Relaxed structures: Fm-3m Au(111) on P-3m1 HfS2(0001)

12 cells of Au(111) on 7 of HfS2(0001), with [1-21] along [5-4-10]; the film is strained by −4.6% and −4.6% in the plane and +6.2% along its normal. The learned potential PET-MAD placed the film on the substrate, for up to three pairs of terminations. DFT then relaxed up to 6 Å on each side of the interface, with the rest of the substrate held and the rest of the film rigid, and the same atoms of each slab alone.

The strained slab of Fm-3m Au(111) alone (Au60), relaxed in r2SCAN+rVV10:
60
Lattice="-1.8149 9.4306 0 -7.2596 -6.287 0 0 0 24" pbc="T T F"
Au -6.713 -3.521 6.894
Au -3.991 -2.997 6.893
Au -5.806 -0.902 6.894
Au -3.083 -0.378 6.892
Au -0.361 0.146 6.894
Au -7.621 1.194 6.895
Au -4.898 1.718 6.898
Au -2.176 2.241 6.896
Au -6.713 3.814 6.893
Au -3.991 4.338 6.896
Au -1.269 4.861 6.895
Au -3.083 6.957 6.893
Au -6.395 -5.052 9.496
Au -5.487 -2.433 9.496
Au -2.765 -1.909 9.495
Au -7.302 -0.337 9.497
Au -4.58 0.186 9.496
Au -1.857 0.711 9.498
Au -6.395 2.283 9.496
Au -3.672 2.806 9.497
Au -0.95 3.33 9.496
Au -5.487 4.902 9.496
Au -2.765 5.426 9.496
Au -1.857 8.046 9.495
Au -5.166 -3.973 12.009
Au -6.981 -1.878 12.009
Au -4.259 -1.354 12.009
Au -1.536 -0.83 12.009
Au -6.074 0.742 12.009
Au -3.351 1.266 12.009
Au -0.629 1.79 12.009
Au -7.889 2.838 12.009
Au -5.166 3.362 12.009
Au -2.444 3.885 12.009
Au -4.259 5.981 12.009
Au -1.536 6.505 12.009
Au -6.672 -3.451 14.546
Au -3.95 -2.927 14.546
Au -5.764 -0.832 14.546
Au -3.042 -0.308 14.546
Au -0.32 0.216 14.546
Au -7.579 1.264 14.546
Au -4.857 1.788 14.546
Au -2.135 2.312 14.546
Au -6.672 3.884 14.546
Au -3.95 4.408 14.546
Au -1.227 4.931 14.546
Au -3.042 7.027 14.546
Au -6.37 -5.025 17.145
Au -5.463 -2.405 17.145
Au -2.74 -1.881 17.145
Au -7.277 -0.309 17.145
Au -4.555 0.214 17.145
Au -1.833 0.738 17.145
Au -6.37 2.31 17.145
Au -3.648 2.834 17.145
Au -0.925 3.358 17.145
Au -5.463 4.93 17.145
Au -2.74 5.454 17.145
Au -1.833 8.073 17.145
